Relaxed structures: Fm-3m ZrO2(111) on 4H SiC(0001)A

3 cells of ZrO2(111) on 4 of SiC(0001)A, with [11-2] along [11-20]; the film is strained by −1.2% and −1.2% in the plane and +1.5% along its normal. The learned potential PET-MAD placed the film on the substrate, for up to three pairs of terminations. DFT then relaxed up to 6 Å on each side of the interface, with the rest of the substrate held and the rest of the film rigid, and the same atoms of each slab alone.

The strained slab of Fm-3m ZrO2(111) alone (42 O and 21 Zr atoms), relaxed in r2SCAN+rVV10:
63
Lattice="6.1479 0 0 -3.074 5.3243 0 0 0 33.6" pbc="T T F"
O 5.614 0.874 7.101
O 2.539 2.649 7.102
O -0.534 4.425 7.101
Zr 1.513 0.873 7.913
Zr 4.587 2.648 7.914
Zr 1.513 4.423 7.913
O 3.564 0.875 8.668
O 0.49 2.649 8.668
O 3.564 4.423 8.668
O 1.515 0.874 10.082
O 4.588 2.649 10.082
O 1.515 4.424 10.082
Zr 3.564 0.874 10.841
Zr 0.49 2.649 10.841
Zr 3.564 4.424 10.841
O 5.613 0.874 11.595
O 2.539 2.649 11.595
O -0.535 4.424 11.595
O 3.564 0.874 13.071
O 0.49 2.649 13.071
O 3.564 4.424 13.071
Zr 5.614 0.874 13.824
Zr 2.54 2.649 13.824
Zr -0.534 4.424 13.824
O 1.515 0.874 14.576
O 4.589 2.649 14.576
O 1.515 4.423 14.576
O 5.613 0.874 16.047
O 2.539 2.649 16.047
O -0.535 4.424 16.047
Zr 1.515 0.874 16.8
Zr 4.589 2.649 16.8
Zr 1.515 4.424 16.8
O 3.564 0.874 17.552
O 0.49 2.649 17.552
O 3.564 4.423 17.552
O 1.514 0.874 19.023
O 4.588 2.649 19.023
O 1.514 4.424 19.023
Zr 3.564 0.874 19.776
Zr 0.49 2.649 19.776
Zr 3.564 4.424 19.776
O 5.613 0.874 20.528
O 2.539 2.649 20.528
O -0.535 4.423 20.528
O 3.566 0.873 21.996
O 0.492 2.648 21.996
O 3.566 4.422 21.996
Zr 5.611 0.873 22.745
Zr 2.537 2.647 22.745
Zr -0.537 4.422 22.745
O 1.517 0.872 23.506
O 4.591 2.647 23.506
O 1.517 4.422 23.506
O 5.616 0.873 24.921
O 2.542 2.647 24.921
O -0.532 4.422 24.921
Zr 1.515 0.868 25.68
Zr 4.589 2.643 25.68
Zr 1.515 4.417 25.68
O 3.568 0.874 26.498
O 0.494 2.649 26.498
O 3.568 4.424 26.498

The interface (40 C, 42 O, 40 Si and 21 Zr atoms), relaxed in r2SCAN+rVV10:
143
Lattice="6.1479 0 0 -3.074 5.3243 0 0 0 60.48" pbc="T T F"
C 0.018 0.01 7.797
C 3.049 0.013 7.802
C 1.536 2.64 7.805
Si 1.532 0.888 8.233
Si 4.608 0.702 8.306
Si 0.149 3.639 8.303
Si 2.921 3.638 8.302
C 1.536 0.887 10.221
C 4.61 0.903 10.215
C -0.016 3.542 10.215
C 3.088 3.54 10.214
Si 0.014 0.008 10.799
Si 3.058 0.009 10.8
Si 1.536 2.645 10.8
Si 4.611 2.661 10.808
C 0 0 12.699
C 3.074 0 12.699
C -1.537 2.662 12.699
C 1.537 2.662 12.699
Si 0 1.775 13.329
Si 3.074 1.775 13.329
Si -1.537 4.437 13.329
Si 1.537 4.437 13.329
C 0 1.775 15.221
C 3.074 1.775 15.221
C -1.537 4.437 15.221
C 1.537 4.437 15.221
Si 0 0 15.845
Si 3.074 0 15.845
Si -1.537 2.662 15.845
Si 1.537 2.662 15.845
C 0 0 17.73
C 3.074 0 17.73
C -1.537 2.662 17.73
C 1.537 2.662 17.73
Si 1.537 0.887 18.361
Si 4.611 0.887 18.361
Si 0 3.549 18.361
Si 3.074 3.549 18.361
C 1.537 0.887 20.253
C 4.611 0.887 20.253
C 0 3.549 20.253
C 3.074 3.549 20.253
Si 0 0 20.876
Si 3.074 0 20.876
Si -1.537 2.662 20.876
Si 1.537 2.662 20.876
C 0 0 22.762
C 3.074 0 22.762
C -1.537 2.662 22.762
C 1.537 2.662 22.762
Si 0 1.775 23.392
Si 3.074 1.775 23.392
Si -1.537 4.437 23.392
Si 1.537 4.437 23.392
C 0 1.775 25.284
C 3.074 1.775 25.284
C -1.537 4.437 25.284
C 1.537 4.437 25.284
Si 0 0 25.907
Si 3.074 0 25.907
Si -1.537 2.662 25.907
Si 1.537 2.662 25.907
C -0.002 0.011 27.82
C 3.068 0.014 27.795
C 1.557 2.657 27.781
C 4.603 2.653 27.791
Si 0.014 3.546 28.349
Si 3.076 3.56 28.435
Si 1.534 0.899 28.471
Si 4.599 0.88 28.457
C 0.025 3.527 30.152
C 3.106 3.58 30.344
C 1.534 0.902 30.415
C 4.581 0.874 30.439
Si -1.476 2.705 30.811
Si -0.003 0.014 31.025
Si 1.526 2.734 31.012
Si -0.045 5.204 30.971
O -1.056 3.047 32.438
C -0.256 4.343 32.679
O 2.964 5.307 32.738
O 2.849 1.85 33.344
Zr 1.722 3.654 33.653
Zr 1.776 0.281 34.151
Zr 4.687 1.976 34.247
O 0.599 2.07 34.571
O 3.979 0.116 34.849
O 3.852 3.793 34.833
O 1.79 0.306 36.282
O 4.851 1.989 36.359
O 1.779 3.677 36.412
Zr 3.86 0.152 37.066
Zr 0.782 2.021 37.143
Zr 3.78 3.751 37.073
O 5.892 0.204 37.828
O -0.303 3.787 37.833
O 2.831 1.956 37.873
O 3.834 0.206 39.305
O 0.76 1.981 39.305
O 3.834 3.756 39.305
Zr 5.883 0.206 40.058
Zr 2.809 1.981 40.058
Zr -0.265 3.756 40.058
O 1.784 0.206 40.811
O 4.858 1.98 40.811
O 1.784 3.755 40.811
O 5.883 0.206 42.281
O 2.809 1.981 42.281
O -0.265 3.756 42.281
Zr 1.785 0.206 43.034
Zr 4.859 1.981 43.034
Zr 1.785 3.756 43.034
O 3.834 0.206 43.786
O 0.76 1.98 43.786
O 3.834 3.755 43.786
O 1.784 0.206 45.257
O 4.858 1.981 45.257
O 1.784 3.756 45.257
Zr 3.834 0.206 46.01
Zr 0.76 1.981 46.01
Zr 3.834 3.756 46.01
O 5.883 0.206 46.763
O 2.809 1.98 46.763
O -0.265 3.755 46.763
O 3.835 0.205 48.23
O 0.761 1.979 48.23
O 3.835 3.754 48.23
Zr 5.881 0.204 48.979
Zr 2.807 1.979 48.979
Zr -0.267 3.754 48.979
O 1.786 0.204 49.741
O 4.86 1.979 49.741
O 1.786 3.754 49.741
O 5.886 0.204 51.155
O 2.812 1.979 51.155
O -0.262 3.754 51.155
Zr 1.785 0.199 51.914
Zr 4.859 1.974 51.914
Zr 1.785 3.749 51.914
O 3.838 0.206 52.733
O 0.763 1.981 52.733
O 3.837 3.756 52.733

The interface (40 C, 42 O, 40 Si and 21 Zr atoms), relaxed in r2SCAN+rVV10:
143
Lattice="6.1479 0 0 -3.074 5.3243 0 0 0 60.48" pbc="T T F"
C 1.532 0.915 7.819
C 0.015 3.538 7.83
C 3.045 3.537 7.825
Si 1.531 2.664 8.25
Si -1.545 2.845 8.325
Si -2.903 5.225 8.334
Si -0.171 5.233 8.327
C 3.09 0.01 10.235
C 6.129 0.01 10.236
C 4.609 2.639 10.235
C 1.536 2.662 10.241
Si 0.011 1.781 10.842
Si 3.061 1.78 10.842
Si -1.537 4.435 10.844
Si 1.536 4.423 10.841
C 0 1.775 12.738
C 3.074 1.775 12.738
C -1.537 4.437 12.738
C 1.537 4.437 12.738
Si 0 0 13.361
Si 3.074 0 13.361
Si -1.537 2.662 13.361
Si 1.537 2.662 13.361
C 0 0 15.247
C 3.074 0 15.247
C -1.537 2.662 15.247
C 1.537 2.662 15.247
Si 1.537 0.887 15.877
Si 4.611 0.887 15.877
Si 0 3.549 15.877
Si 3.074 3.549 15.877
C 1.537 0.887 17.769
C 4.611 0.887 17.769
C 0 3.549 17.769
C 3.074 3.549 17.769
Si 0 0 18.392
Si 3.074 0 18.392
Si -1.537 2.662 18.392
Si 1.537 2.662 18.392
C 0 0 20.278
C 3.074 0 20.278
C -1.537 2.662 20.278
C 1.537 2.662 20.278
Si 0 1.775 20.909
Si 3.074 1.775 20.909
Si -1.537 4.437 20.909
Si 1.537 4.437 20.909
C 0 1.775 22.8
C 3.074 1.775 22.8
C -1.537 4.437 22.8
C 1.537 4.437 22.8
Si 0 0 23.424
Si 3.074 0 23.424
Si -1.537 2.662 23.424
Si 1.537 2.662 23.424
C 0 0 25.309
C 3.074 0 25.309
C -1.537 2.662 25.309
C 1.537 2.662 25.309
Si 1.537 0.887 25.94
Si 4.611 0.887 25.94
Si 0 3.549 25.94
Si 3.074 3.549 25.94
C 1.546 0.886 27.839
C 4.608 0.888 27.83
C -0.004 3.543 27.844
C 3.072 3.552 27.815
Si -3.072 5.32 28.436
Si 1.548 2.666 28.452
Si 4.592 2.666 28.464
Si 0.007 5.315 28.476
C 6.147 0.001 30.296
C 1.551 2.669 30.347
C 4.564 2.665 30.359
C 0.023 5.303 30.382
Si -0.023 1.774 30.865
Si 3.051 1.738 30.983
Si 1.585 4.442 30.973
Si -1.562 4.456 31.055
O 2.939 1.618 32.683
C -0.011 1.653 32.663
O 1.737 4.414 32.677
O -0.621 2.782 33.371
Zr -1.711 4.63 33.876
Zr 4.499 1.056 34.021
Zr 1.375 2.789 34.016
O 3.384 3.076 34.723
O 0.17 4.785 34.691
O 0.476 0.863 34.929
O 4.456 1.141 36.186
O 1.307 2.89 36.175
O -1.664 4.578 36.497
Zr 3.444 2.893 37.045
Zr 0.311 4.636 37.044
Zr 0.362 1.06 37.057
O 2.418 1.139 37.78
O -0.644 2.8 37.83
O 2.346 4.638 37.782
O 0.35 1.083 39.263
O 3.424 2.857 39.263
O 0.35 4.632 39.263
Zr 2.4 1.082 40.017
Zr -0.674 2.857 40.017
Zr 2.4 4.632 40.017
O 4.449 1.082 40.769
O 1.375 2.857 40.769
O -1.699 4.631 40.769
O 2.399 1.083 42.239
O -0.675 2.857 42.239
O 2.399 4.632 42.239
Zr 4.449 1.082 42.993
Zr 1.375 2.857 42.993
Zr -1.699 4.632 42.993
O 0.35 1.082 43.745
O 3.424 2.857 43.745
O 0.35 4.631 43.745
O 4.449 1.083 45.215
O 1.375 2.857 45.215
O -1.699 4.632 45.215
Zr 0.35 1.082 45.969
Zr 3.424 2.857 45.969
Zr 0.35 4.632 45.969
O 2.399 1.082 46.721
O -0.675 2.857 46.721
O 2.399 4.631 46.721
O 0.352 1.081 48.189
O 3.426 2.856 48.189
O 0.352 4.63 48.189
Zr 2.397 1.081 48.938
Zr -0.677 2.855 48.938
Zr 2.397 4.63 48.938
O 4.451 1.08 49.699
O 1.377 2.855 49.699
O -1.697 4.63 49.699
O 2.402 1.081 51.113
O -0.672 2.855 51.113
O 2.402 4.63 51.113
Zr 4.449 1.076 51.872
Zr 1.375 2.851 51.872
Zr -1.699 4.625 51.872
O 0.354 1.082 52.691
O 3.428 2.857 52.691
O 0.354 4.632 52.691
